Relaxed structures from a DFT study of these cases:
- a C dangling bond (backed by three Si) with added F near the interface of Al2O3 on 4H-SiC(0001)
- a C dangling bond (backed by three Si) near the interface of Al2O3 on 4H-SiC(0001)

They can include metastable forms and reference structures, such as a clean host or a free molecule. Learned potentials proposed many of the starting structures, and made any amorphous part.

A periodic cell (Al50C75FH3O81Si75, charge -1, net moment 1 μB), relaxed in r2SCAN:
285
Lattice="11.0974 0 0 -0.4268 11.0892 0 0.2194 0.2714 24.2736" pbc="T T T"
C 8.144 0.81 0.066
C 10.315 3.087 0.228
C 7.312 3.773 0.201
C 4.258 4.454 0.189
C 6.475 6.673 0.24
C 0.439 8.201 0.226
C 8.687 8.931 0.244
C 5.563 9.632 0.18
C 0.068 0.105 0.306
C 3.415 7.504 0.335
C 2.211 2.313 0.358
C 1.28 5.234 0.395
C 9.452 5.994 0.445
C 2.58 10.446 0.359
C 5.173 1.538 0.461
Si 6.475 0.269 0.77
Si 8.577 2.523 0.762
Si 5.602 3.298 0.814
Si 4.73 6.192 0.783
Si 6.88 8.416 0.776
Si 8.968 10.706 0.8
Si 0.439 1.867 0.911
Si 7.718 5.464 0.907
Si 1.697 7.008 0.903
Si 3.924 9.197 0.935
Si 0.865 9.874 0.926
Si 3.491 1.064 0.995
Si 2.632 4.053 0.992
Si 9.906 7.711 0.992
Si 10.691 4.749 1.064
C 6.456 0.302 2.727
C 8.585 2.527 2.717
C 4.728 6.23 2.726
C 6.9 8.448 2.713
C 9.016 10.682 2.727
C 3.455 1.061 2.847
C 0.481 1.812 2.791
C 5.594 3.281 2.755
C 2.604 4.021 2.846
C 7.721 5.479 2.798
C 1.733 6.967 2.805
C 3.883 9.204 2.806
C 0.893 9.926 2.804
C 10.703 4.745 2.896
C 9.868 7.714 2.851
Si 1.742 0.561 3.433
Si 9.849 1.31 3.389
Si 6.878 2.034 3.359
Si 3.905 2.794 3.437
Si 8.979 4.237 3.434
Si 6.008 5.003 3.397
Si 3.038 5.758 3.424
Si 8.147 7.211 3.41
Si 5.181 7.951 3.371
Si 2.177 8.691 3.43
Si 10.277 9.448 3.423
Si 7.308 10.17 3.366
Si 4.336 10.914 3.421
Si 0.9 3.521 3.47
Si 0.043 6.483 3.475
C 1.747 0.559 5.319
C 9.858 1.305 5.295
C 6.871 2.035 5.277
C 3.892 2.782 5.324
C 0.901 3.514 5.345
C 8.995 4.247 5.325
C 6.011 5 5.299
C 3.034 5.743 5.319
C 8.146 7.213 5.307
C 5.17 7.951 5.283
C 2.177 8.69 5.321
C 10.283 9.444 5.312
C 7.303 10.167 5.277
C 4.317 10.911 5.31
C 0.043 6.476 5.35
Si 6.452 0.309 5.916
Si 3.461 1.052 5.933
Si 0.467 1.787 5.944
Si 8.567 2.526 5.932
Si 5.604 3.274 5.927
Si 2.612 4.015 5.949
Si 7.718 5.489 5.933
Si 4.742 6.232 5.935
Si 9.852 7.714 5.938
Si 6.87 8.447 5.925
Si 3.891 9.182 5.931
Si 0.896 9.921 5.941
Si 9 10.669 5.925
Si 10.707 4.745 5.955
Si 1.754 6.965 5.956
C 6.441 0.303 7.804
C 3.457 1.049 7.815
C 0.471 1.782 7.826
C 8.563 2.525 7.823
C 5.604 3.275 7.816
C 2.609 4.008 7.834
C 10.709 4.741 7.836
C 7.727 5.492 7.817
C 4.741 6.229 7.825
C 1.753 6.954 7.839
C 9.856 7.713 7.814
C 6.865 8.444 7.815
C 3.885 9.18 7.825
C 0.9 9.91 7.823
C 8.999 10.666 7.81
Si 8.134 0.795 8.447
Si 5.171 1.546 8.433
Si 10.275 3.007 8.447
Si 8.57 8.939 8.45
Si 10.715 11.138 8.445
Si 2.184 2.281 8.455
Si 7.302 3.782 8.471
Si 4.321 4.501 8.456
Si 1.322 5.228 8.473
Si 9.431 5.992 8.456
Si 6.451 6.716 8.466
Si 3.459 7.455 8.467
Si 0.466 8.182 8.461
Si 5.591 9.67 8.468
Si 2.604 10.416 8.457
C 8.114 0.785 10.341
C 5.168 1.554 10.302
C 10.263 2.99 10.326
C 9.446 6.004 10.326
C 8.566 8.942 10.326
C 10.72 11.121 10.328
C 2.19 2.282 10.362
C 7.308 3.798 10.39
C 4.319 4.492 10.352
C 1.318 5.208 10.378
C 6.455 6.71 10.35
C 3.449 7.448 10.364
C 0.474 8.166 10.351
C 5.58 9.663 10.374
C 2.602 10.423 10.357
Si 0.467 1.766 10.914
Si 8.547 2.504 10.91
Si 8.99 10.659 10.923
Si 6.4 0.304 10.987
Si 3.479 1.061 10.957
Si 5.604 3.265 10.954
Si 2.614 4.004 10.963
Si 10.677 4.729 10.958
Si 7.773 5.546 11.047
Si 4.755 6.224 10.962
Si 1.743 6.925 10.979
Si 9.849 7.725 10.971
Si 6.866 8.429 11.01
Si 3.873 9.171 10.97
Si 0.901 9.884 10.96
H 0.495 1.725 12.388
O 10.554 4.658 12.539
H 4.724 6.197 12.454
O 6.187 0.378 12.62
O 3.612 1.133 12.627
O 8.434 2.429 12.567
O 5.572 3.168 12.623
O 2.754 4.007 12.641
O 1.823 6.878 12.639
O 9.744 7.894 12.621
O 6.904 8.296 12.607
O 3.765 9.264 12.618
O 0.891 9.685 12.6
O 9.069 10.733 12.555
O 7.979 5.717 12.672
Al 4.26 10.839 13.509
Al 3.939 2.838 13.6
Al 8.101 7.427 13.572
Al 6.887 2.321 13.744
Al 9.34 4.092 13.685
Al 2.009 8.485 13.689
Al 10.172 9.426 13.708
Al 9.567 1.037 13.773
Al 2.556 5.409 13.95
O 10.321 2.615 14.159
O 10.507 11.123 14.404
O 7.957 1.006 14.607
O 5.082 1.851 14.634
O 7.717 3.749 14.573
O 8.695 8.9 14.62
O 2.722 10.157 14.595
O 3.911 4.347 14.749
O 2.892 7.071 14.728
O 2.07 1.73 14.812
O 0.47 8.737 14.766
O 1.245 4.564 14.948
Al 1.126 11.092 14.864
Al 0.712 2.815 15.064
O 9.733 5.219 15.062
O 5.191 10.368 15.104
O 7.604 6.809 15.238
Al 7.878 5.111 15.741
Al 6.675 11.152 15.78
Al 0.113 5.502 15.97
Al 3.856 9.582 16.062
Al 8.141 8.368 16.23
Al 4.726 1.39 16.293
Al 4.435 4.378 16.435
Al 2.841 7.148 16.494
O 11.022 2.366 16.646
O 0.972 6.884 16.615
Al 0.386 8.616 16.596
O 0.638 10.7 16.599
O 6.231 4.356 16.701
O 4.532 7.972 16.841
O 2.315 8.871 16.806
O 6.393 1.364 16.872
O 7.361 9.987 16.895
O 3.514 11.087 17.015
O 9.714 8.486 17.121
O 4.043 2.771 17.182
O 8.836 5.028 17.327
O 3.238 5.512 17.256
Al 0.297 0.934 17.595
O 0.313 4.695 17.599
Al 6.869 2.923 17.689
Al 10.025 3.545 17.73
O 7.28 7.418 17.715
Al 1.97 10.428 17.841
O 8.556 2.549 17.981
Al 5.622 7.764 18.236
O 1.916 1.075 18.398
Al 1.846 5.146 18.388
Al 8.595 6.421 18.389
O 0.578 9.065 18.594
O 9.74 11.213 18.584
Al 3.32 2.137 18.688
Al 7.104 10.28 18.68
Al 9.889 9.057 18.938
O 5.525 9.47 18.911
O 10.587 2.65 19.25
O 2.331 3.553 19.208
O 6.209 3.449 19.28
O 2.76 9.882 19.29
Al 9.128 1.445 19.384
O 9.819 7.21 19.384
O 7.432 0.756 19.502
O 5.343 6.449 19.544
O 4.608 1.221 19.588
O 1.635 6.403 19.62
O 8.18 9.247 19.564
Al 4.303 10.51 19.714
O 8.111 5.505 19.813
Al 1.736 8.422 19.832
Al 6.444 5.058 20.007
Al 0.967 2.85 20.127
Al 5.938 2.169 20.627
O 3.182 7.975 20.74
Al 9.457 6.315 20.921
O 10.176 9.618 20.899
O 1.326 1.308 20.993
Al 4.42 6.884 21.089
O 9.538 1.062 21.189
O 0.707 4.186 21.218
Al 1.555 5.844 21.397
Al 8.503 9.16 21.365
O 4.388 10.129 21.419
Al 10.586 11.267 21.397
O 7.575 2.662 21.53
O 4.78 3.139 21.488
O 1.315 9.27 21.523
O 3.376 5.521 21.652
O -0.002 6.904 21.695
O 8.321 7.421 21.746
O 6.503 5.274 21.828
O 5.69 7.907 21.879
F 6.142 0.946 22.042
O 7.304 10.26 21.974
O 9.336 4.838 22.07
Al 2.98 9.257 22.081
Al 8.024 0.996 22.241
Al 7.736 4.094 22.494
Al 0.014 8.523 22.526
Al 5.725 9.674 22.458
Al 2.149 1.132 22.555
Al 3.968 4.108 22.596
Al 6.884 6.862 22.578
Al 10.876 4.246 22.749
O 0.528 0.508 23.101
O 2.647 2.732 23.118
O 9.435 9.218 23.112
O 2.722 10.866 23.127
O 1.223 5.286 23.242
O 3.454 7.997 23.194
H 9.717 6.305 23.631

A periodic cell (Al50C75FH3O81Si75), relaxed in r2SCAN:
285
Lattice="11.0974 0 0 -0.4268 11.0892 0 0.2194 0.2714 24.2736" pbc="T T T"
C 8.16 0.779 0.121
C 10.315 3.06 0.211
C 7.304 3.726 0.195
C 4.271 4.414 0.154
C 6.474 6.637 0.217
C 0.423 8.188 0.202
C 5.579 9.607 0.191
C 0.042 0.068 0.292
C 3.417 7.495 0.269
C 8.662 8.893 0.262
C 2.57 10.454 0.271
C 5.172 1.452 0.421
C 2.213 2.312 0.372
C 1.283 5.214 0.372
C 9.449 5.959 0.422
Si 8.594 2.501 0.785
Si 5.603 3.265 0.829
Si 4.729 6.169 0.753
Si 6.881 8.376 0.795
Si 6.51 0.21 0.863
Si 0.448 1.82 0.871
Si 7.72 5.43 0.893
Si 1.69 6.996 0.86
Si 3.91 9.187 0.897
Si 0.858 9.874 0.884
Si 8.987 10.662 0.857
Si 3.443 1.032 1.021
Si 2.63 4.033 0.994
Si 10.695 4.719 1.046
Si 9.902 7.679 0.985
C 8.589 2.501 2.722
C 5.59 3.237 2.74
C 4.725 6.202 2.698
C 6.896 8.415 2.718
C 6.467 0.267 2.76
C 0.482 1.782 2.772
C 2.61 4.003 2.842
C 7.721 5.447 2.782
C 1.74 6.947 2.77
C 9.87 7.684 2.841
C 3.878 9.184 2.774
C 0.901 9.903 2.778
C 9.01 10.645 2.759
C 3.455 1.03 2.852
C 10.708 4.72 2.878
Si 1.736 0.534 3.429
Si 9.859 1.282 3.393
Si 6.887 2.007 3.373
Si 3.9 2.768 3.438
Si 8.987 4.214 3.43
Si 6.007 4.974 3.382
Si 3.036 5.739 3.412
Si 8.15 7.18 3.407
Si 5.175 7.925 3.358
Si 2.175 8.67 3.412
Si 10.288 9.418 3.42
Si 7.314 10.132 3.397
Si 4.333 10.882 3.427
Si 0.9 3.49 3.457
Si 0.051 6.457 3.459
C 1.748 0.536 5.314
C 9.861 1.283 5.295
C 6.875 2.013 5.279
C 3.895 2.759 5.319
C 0.904 3.491 5.333
C 8.999 4.227 5.317
C 6.012 4.976 5.283
C 3.037 5.724 5.306
C 0.05 6.453 5.335
C 8.15 7.189 5.301
C 5.169 7.929 5.271
C 2.181 8.669 5.306
C 10.291 9.419 5.307
C 7.305 10.139 5.291
C 4.319 10.886 5.309
Si 6.454 0.285 5.921
Si 3.461 1.03 5.932
Si 0.471 1.766 5.942
Si 8.574 2.505 5.931
Si 5.606 3.253 5.924
Si 2.613 3.995 5.94
Si 10.713 4.724 5.947
Si 7.721 5.467 5.926
Si 4.744 6.211 5.926
Si 1.758 6.947 5.947
Si 9.859 7.691 5.932
Si 6.871 8.42 5.925
Si 3.891 9.158 5.928
Si 0.901 9.898 5.938
Si 9.007 10.646 5.926
C 6.444 0.285 7.805
C 3.461 1.033 7.813
C 0.477 1.765 7.824
C 8.569 2.508 7.819
C 5.608 3.258 7.81
C 2.613 3.991 7.824
C 10.714 4.724 7.829
C 7.731 5.475 7.809
C 4.746 6.212 7.817
C 1.757 6.939 7.83
C 9.861 7.695 7.808
C 6.868 8.423 7.813
C 3.887 9.162 7.822
C 0.906 9.893 7.82
C 9.005 10.649 7.809
Si 8.139 0.778 8.446
Si 5.174 1.53 8.431
Si 10.281 2.992 8.444
Si 4.325 4.485 8.447
Si 9.436 5.976 8.449
Si 8.575 8.921 8.446
Si 10.721 11.122 8.442
Si 2.189 2.265 8.452
Si 7.309 3.767 8.462
Si 1.328 5.213 8.463
Si 6.456 6.697 8.463
Si 3.463 7.438 8.461
Si 0.471 8.165 8.456
Si 5.594 9.651 8.466
Si 2.608 10.401 8.457
C 8.117 0.775 10.34
C 5.174 1.544 10.302
C 10.268 2.98 10.325
C 4.324 4.48 10.341
C 9.454 5.994 10.32
C 0.48 8.154 10.35
C 8.57 8.931 10.324
C 10.725 11.109 10.325
C 2.196 2.272 10.362
C 7.318 3.789 10.377
C 1.327 5.198 10.366
C 6.463 6.694 10.351
C 3.454 7.434 10.36
C 5.582 9.646 10.371
C 2.607 10.415 10.361
Si 0.472 1.755 10.911
Si 8.55 2.496 10.905
Si 5.616 3.259 10.934
Si 10.69 4.722 10.947
Si 8.994 10.65 10.918
Si 6.402 0.287 10.985
Si 3.486 1.057 10.963
Si 2.621 3.996 10.955
Si 7.785 5.533 11.043
Si 4.76 6.21 10.957
Si 1.749 6.912 10.974
Si 9.855 7.716 10.969
Si 6.871 8.415 11.005
Si 3.874 9.157 10.967
Si 0.904 9.874 10.956
H 0.502 1.71 12.385
H 4.726 6.182 12.448
O 10.59 4.674 12.531
O 6.179 0.341 12.615
O 3.628 1.147 12.639
O 8.429 2.441 12.565
O 5.599 3.191 12.605
O 2.766 4.014 12.635
O 1.831 6.867 12.638
O 9.748 7.897 12.622
O 6.91 8.282 12.604
O 3.75 9.25 12.62
O 0.884 9.677 12.6
O 9.073 10.739 12.551
O 8.012 5.694 12.675
Al 4.25 10.828 13.483
Al 3.99 2.896 13.578
Al 8.121 7.439 13.566
Al 9.349 4.138 13.661
Al 2.005 8.496 13.684
Al 10.177 9.448 13.698
Al 9.569 1.065 13.752
Al 6.903 2.373 13.758
Al 2.552 5.442 13.928
O 10.322 2.646 14.134
O 10.503 11.147 14.398
O 7.964 1.038 14.605
O 5.133 1.949 14.641
O 7.737 3.782 14.594
O 8.702 8.927 14.618
O 2.714 10.168 14.599
O 3.929 4.407 14.73
O 2.879 7.106 14.73
O 0.468 8.759 14.782
O 2.055 1.738 14.853
Al 1.113 11.109 14.873
Al 0.706 2.841 15.046
O 1.26 4.587 14.957
O 9.757 5.264 15.046
O 5.165 10.451 15.126
O 7.613 6.84 15.238
Al 7.927 5.155 15.729
Al 6.686 11.188 15.774
Al 0.131 5.527 15.975
Al 3.831 9.631 16.063
Al 8.146 8.401 16.221
Al 4.745 1.409 16.262
Al 4.444 4.424 16.415
Al 2.845 7.186 16.488
O 10.971 2.415 16.624
O 0.983 6.911 16.641
Al 0.377 8.639 16.61
O 0.601 10.723 16.611
O 6.239 4.41 16.737
O 4.536 8.02 16.821
O 2.317 8.909 16.85
O 6.409 1.401 16.886
O 7.367 10.027 16.898
O 3.481 11.141 17.014
O 4.063 2.807 17.145
O 9.703 8.475 17.149
O 8.88 5.08 17.313
O 3.257 5.559 17.265
Al 0.246 0.983 17.577
O 0.335 4.732 17.63
Al 6.866 2.972 17.671
Al 10.042 3.588 17.742
O 7.293 7.46 17.716
Al 1.931 10.479 17.848
O 8.541 2.637 18.073
Al 5.63 7.795 18.203
O 1.864 1.138 18.379
Al 1.869 5.201 18.403
Al 8.651 6.496 18.355
O 9.675 11.231 18.545
Al 3.294 2.159 18.598
O 0.579 9.09 18.605
Al 7.118 10.327 18.68
O 5.542 9.494 18.889
Al 9.898 9.102 18.974
O 10.65 2.615 19.215
O 2.37 3.595 19.191
O 6.17 3.491 19.319
Al 9.152 1.472 19.393
O 9.826 7.26 19.42
O 2.682 10.034 19.352
O 7.381 0.825 19.536
O 4.621 1.191 19.458
O 5.36 6.481 19.513
O 8.185 9.317 19.609
O 1.682 6.465 19.674
Al 4.304 10.475 19.674
O 8.14 5.523 19.76
Al 1.782 8.436 19.814
Al 6.476 5.138 19.93
Al 1.024 2.848 20.108
Al 5.909 2.099 20.427
O 3.393 8.163 20.577
Al 9.431 6.301 20.917
O 10.202 9.713 20.956
O 1.528 1.38 21.052
Al 4.425 6.923 21.054
O 9.62 1.181 21.196
O 0.675 4.193 21.177
O 4.337 2.693 21.429
Al 1.495 5.835 21.419
Al 8.508 9.202 21.405
O 4.491 10.348 21.442
Al 11.158 0.281 21.484
O 1.359 9.065 21.505
O 3.401 5.524 21.602
O 7.234 2.389 21.726
O 11.012 6.845 21.744
O 8.272 7.409 21.697
O 6.44 5.17 21.771
O 5.724 7.91 21.858
O 9.249 4.708 22.013
Al 3.009 9.339 22.032
O 7.261 10.382 21.962
Al 3.052 1.45 22.092
Al 8.243 0.969 22.362
Al 7.656 3.978 22.496
Al -0.02 8.534 22.52
Al 5.743 9.634 22.491
Al 3.919 4.094 22.572
Al 6.877 6.806 22.559
Al 10.84 4.205 22.723
O 2.69 10.946 23.023
O 0.334 0.311 23.144
O 3.511 8.049 23.117
O 9.348 9.131 23.12
F 5.317 1.456 23.239
O 2.659 2.79 23.181
O 1.234 5.239 23.216
H 9.723 6.283 23.608

A periodic cell (Al50C75FH3O81Si75), relaxed in r2SCAN:
285
Lattice="11.0974 0 0 -0.4268 11.0892 0 0.2194 0.2714 24.2736" pbc="T T T"
C 8.163 0.81 0.064
C 10.329 3.092 0.222
C 7.327 3.776 0.19
C 4.263 4.453 0.192
C 6.479 6.673 0.23
C 0.448 8.205 0.221
C 8.694 8.932 0.241
C 5.566 9.627 0.178
C 0.082 0.108 0.3
C 3.421 7.509 0.345
C 2.223 2.321 0.365
C 1.289 5.24 0.389
C 9.462 5.997 0.437
C 2.594 10.45 0.367
C 5.206 1.537 0.607
Si 6.516 0.242 0.743
Si 8.593 2.527 0.76
Si 5.629 3.332 0.812
Si 4.741 6.202 0.788
Si 6.891 8.412 0.772
Si 8.987 10.704 0.799
Si 0.444 1.868 0.914
Si 7.729 5.473 0.899
Si 1.7 7.014 0.909
Si 3.932 9.201 0.949
Si 0.871 9.876 0.927
Si 3.469 1.06 1.029
Si 2.636 4.06 1
Si 9.914 7.714 0.989
Si 10.698 4.753 1.061
C 6.439 0.325 2.733
C 8.587 2.532 2.713
C 4.729 6.237 2.725
C 6.9 8.451 2.707
C 9.019 10.687 2.723
C 0.481 1.816 2.792
C 5.591 3.277 2.769
C 2.605 4.028 2.849
C 7.723 5.484 2.791
C 1.734 6.972 2.807
C 9.871 7.717 2.847
C 3.884 9.211 2.813
C 0.893 9.93 2.804
C 3.452 1.067 2.876
C 10.706 4.75 2.892
Si 1.727 0.562 3.444
Si 9.85 1.315 3.392
Si 6.889 2.046 3.367
Si 8.984 4.244 3.434
Si 6.013 5.023 3.396
Si 3.037 5.766 3.43
Si 8.151 7.215 3.409
Si 5.182 7.957 3.376
Si 2.175 8.694 3.438
Si 10.278 9.448 3.426
Si 7.318 10.166 3.356
Si 4.327 10.915 3.437
Si 3.897 2.804 3.453
Si 0.898 3.526 3.475
Si 0.044 6.487 3.478
C 1.744 0.563 5.324
C 9.857 1.311 5.293
C 6.871 2.04 5.278
C 3.89 2.788 5.332
C 0.9 3.519 5.346
C 8.995 4.252 5.321
C 6.009 5.002 5.295
C 3.032 5.748 5.32
C 0.042 6.48 5.349
C 8.145 7.218 5.302
C 5.168 7.954 5.282
C 2.175 8.694 5.323
C 10.281 9.447 5.311
C 7.297 10.175 5.267
C 4.315 10.915 5.317
Si 6.451 0.315 5.921
Si 3.456 1.056 5.943
Si 0.464 1.794 5.95
Si 8.57 2.532 5.936
Si 5.603 3.279 5.933
Si 7.72 5.493 5.934
Si 4.738 6.237 5.938
Si 9.851 7.718 5.941
Si 6.867 8.448 5.924
Si 3.888 9.182 5.938
Si 0.893 9.922 5.947
Si 9.001 10.676 5.924
Si 2.607 4.022 5.957
Si 10.706 4.75 5.959
Si 1.75 6.969 5.961
C 6.439 0.307 7.802
C 3.455 1.053 7.818
C 0.469 1.785 7.827
C 8.561 2.529 7.821
C 5.602 3.279 7.816
C 2.607 4.012 7.836
C 10.707 4.744 7.835
C 7.724 5.496 7.814
C 4.739 6.232 7.823
C 1.75 6.958 7.84
C 9.853 7.716 7.813
C 6.863 8.45 7.809
C 3.882 9.183 7.826
C 0.897 9.913 7.824
C 8.996 10.67 7.806
Si 8.133 0.799 8.449
Si 5.168 1.549 8.437
Si 8.568 8.943 8.45
Si 10.713 11.142 8.448
Si 2.181 2.285 8.46
Si 10.273 3.011 8.45
Si 7.301 3.786 8.473
Si 4.319 4.505 8.459
Si 1.318 5.232 8.477
Si 9.429 5.996 8.458
Si 6.449 6.721 8.466
Si 3.456 7.458 8.47
Si 0.463 8.185 8.464
Si 5.589 9.674 8.469
Si 2.601 10.419 8.462
C 8.112 0.789 10.339
C 5.166 1.557 10.302
C 10.26 2.992 10.325
C 9.443 6.007 10.325
C 6.453 6.714 10.346
C 8.563 8.946 10.323
C 10.717 11.124 10.328
C 2.187 2.285 10.363
C 7.306 3.801 10.388
C 4.317 4.495 10.352
C 1.314 5.21 10.378
C 3.446 7.451 10.363
C 0.471 8.169 10.35
C 5.578 9.667 10.371
C 2.6 10.425 10.357
Si 0.464 1.769 10.916
Si 8.546 2.508 10.912
Si 8.988 10.661 10.923
Si 6.398 0.306 10.988
Si 3.476 1.063 10.96
Si 5.603 3.268 10.954
Si 2.612 4.007 10.965
Si 10.673 4.731 10.96
Si 7.769 5.551 11.046
Si 4.753 6.228 10.963
Si 1.739 6.928 10.979
Si 9.846 7.728 10.971
Si 6.864 8.432 11.009
Si 3.871 9.174 10.97
Si 0.899 9.887 10.962
H 0.492 1.728 12.39
O 10.546 4.655 12.54
H 4.726 6.202 12.453
O 6.186 0.379 12.619
O 3.611 1.135 12.628
O 8.432 2.432 12.568
O 5.572 3.169 12.621
O 2.753 4.006 12.64
O 1.818 6.88 12.635
O 9.738 7.895 12.619
O 6.899 8.301 12.604
O 3.767 9.266 12.616
O 0.89 9.688 12.6
O 9.065 10.734 12.554
O 7.969 5.722 12.67
Al 4.259 10.838 13.508
Al 3.945 2.84 13.598
Al 8.093 7.426 13.57
Al 6.884 2.319 13.745
Al 9.338 4.082 13.688
Al 2.004 8.478 13.687
Al 10.166 9.422 13.706
Al 9.564 1.032 13.778
Al 2.552 5.401 13.952
O 10.319 2.608 14.165
O 10.501 11.116 14.406
O 7.954 1.005 14.609
O 5.085 1.851 14.635
O 7.711 3.746 14.573
O 8.687 8.9 14.617
O 2.72 10.15 14.595
O 3.91 4.341 14.746
O 2.887 7.064 14.724
O 2.064 1.718 14.823
O 0.463 8.726 14.758
O 1.242 4.554 14.949
Al 1.122 11.083 14.859
Al 0.709 2.805 15.072
O 9.727 5.215 15.061
O 5.185 10.375 15.109
O 7.6 6.807 15.238
Al 7.877 5.107 15.737
Al 6.675 11.15 15.782
Al 0.108 5.494 15.964
Al 3.849 9.577 16.057
Al 8.138 8.365 16.225
Al 4.725 1.375 16.289
Al 4.433 4.367 16.431
Al 2.838 7.139 16.488
O 0.967 6.874 16.614
Al 0.382 8.606 16.582
O 0.632 10.681 16.596
O 11.014 2.352 16.657
O 6.226 4.351 16.711
O 4.529 7.972 16.833
O 2.307 8.86 16.799
O 6.389 1.354 16.885
O 7.361 9.988 16.9
O 3.512 11.075 17.026
O 9.712 8.48 17.117
O 4.041 2.757 17.178
O 3.238 5.503 17.247
O 8.83 5.016 17.326
Al 0.292 0.911 17.586
O 0.306 4.684 17.594
Al 6.858 2.92 17.695
Al 10.016 3.535 17.734
O 7.283 7.414 17.712
Al 1.965 10.404 17.841
O 8.543 2.541 17.998
Al 5.626 7.769 18.216
O 1.909 1.047 18.403
Al 1.843 5.134 18.367
Al 8.599 6.415 18.378
O 0.571 9.07 18.6
O 9.733 11.213 18.592
Al 3.309 2.118 18.674
Al 7.102 10.288 18.681
Al 9.882 9.051 18.927
O 5.528 9.467 18.909
O 2.33 3.54 19.196
O 10.571 2.664 19.272
O 6.194 3.446 19.298
O 2.776 9.828 19.277
Al 9.129 1.448 19.399
O 9.82 7.206 19.376
O 7.419 0.757 19.541
O 5.334 6.46 19.535
O 4.599 1.212 19.595
O 1.645 6.396 19.595
O 8.175 9.247 19.561
Al 4.299 10.504 19.695
O 8.112 5.507 19.809
Al 1.718 8.416 19.832
Al 6.444 5.068 19.989
Al 0.965 2.857 20.122
Al 5.951 2.142 20.627
O 3.101 7.934 20.82
Al 9.465 6.316 20.91
O 10.172 9.592 20.9
O 1.335 1.316 20.988
Al 4.411 6.889 21.068
O 9.557 1.035 21.196
O 0.732 4.197 21.218
Al 1.581 5.862 21.375
Al 8.499 9.149 21.354
O 4.378 10.117 21.403
Al 10.616 11.242 21.381
O 7.587 2.637 21.536
O 1.304 9.357 21.534
O 4.802 3.065 21.562
O 3.402 5.503 21.642
O 0.024 6.924 21.676
O 8.324 7.413 21.746
O 6.502 5.26 21.818
O 5.678 7.901 21.872
O 7.305 10.243 21.977
F 6.152 0.923 22.118
O 9.35 4.839 22.062
Al 2.966 9.274 22.095
Al 8.043 0.973 22.231
Al 5.717 9.674 22.444
Al 2.159 1.137 22.541
Al 7.749 4.089 22.47
Al 0.013 8.541 22.51
Al 3.977 4.101 22.593
Al 6.879 6.854 22.562
Al 10.895 4.255 22.738
O 0.543 0.511 23.099
O 2.644 2.734 23.133
O 9.436 9.217 23.114
O 2.755 10.896 23.143
O 1.236 5.304 23.24
O 3.467 8.037 23.222
H 9.727 6.309 23.623
